Crystal record: Sr3AsP (Pmmn)

Sr3AsP was modelled from Sr3AsBi (Pmmn; itself a constructed crystal) by replacing Bi by P.

HSE06: hybrid DFT (our DFT code), gave the structure
G0W0@r2SCAN: many-body GW (VASP), at the HSE06 geometry
r2SCAN: meta-GGA DFT (our DFT code), relaxed for itself

Computing times, on virtual CPUs of a shared AMD EPYC server
Method | k-points | One run
HSE06 (our DFT code) | 5×3×3 | 48 s on 2 CPUs
r2SCAN (our DFT code) | 5×3×3 | 36 s on 1 CPU
TPSS (VASP) | 5×3×3 | not given
SCAN+rVV10 (VASP) | 5×3×3 | not given
r2SCANh+SOC (our DFT code) | 3×2×2 | 3.3 min on 4 CPUs
G0W0@r2SCAN (VASP) | 3×2×2 | not given
evGW@r2SCAN (VASP) | 2×1×1 | not given
One run is the wall time to compute the 10-atom cell from scratch, at fixed geometry with those k-points, plus any analysis of its bands, orbitals and charges, which differs between methods.

A machine-learned potential finds that this structure, once disturbed, distorts and gains at least 7 meV per atom. The G0W0@r2SCAN gap is rough, as its basis and k-mesh aren't fully converged. The formation energy's elemental references include orthorhombic P.

The crystal is orthorhombic (Pmmn). Its primitive cell in POSCAR format:
Sr3AsP
1.0
4.4584 0 0
0 7.65 0
0 0 9.4749
As Sr P
2 6 2
Direct
0 0 0.3864
0.5 0.5 0.6136
0 0 0.0538
0.5 0.5 0.9462
0 0.7748 0.6702
0.5 0.7252 0.3298
0 0.2252 0.6702
0.5 0.2748 0.3298
0 0.5 0.1508
0.5 0 0.8492

Property | HSE06 | G0W0@r2SCAN | r2SCAN
Band gap (eV) | 1.47 | 1.65 | 1.32
Formation energy (eV/atom) | −1.168 | n/a | −1.268
Volume per atom (Å³) | 32.32 | n/a | 32.33
Harmonic-mean electron mass (m_e) | n/a | n/a | 0.236
Harmonic-mean hole mass (m_e) | n/a | n/a | 0.53

In HSE06 the gap is direct. evGW@r2SCAN tends to overestimate gaps. The self-consistent evGW@r2SCAN in the program VASP gives a band gap of 1.41 eV. Local-orbital rev-vdW-DF2 in the program CP2K disagrees on the band gap, giving 0.73 eV. PBEsol in our DFT code disagrees on the band gap, giving 0.83 eV.

At 0 K, PBEsol in our DFT code finds it unstable, with imaginary vibration at the zone centre (down to 56i cm⁻¹).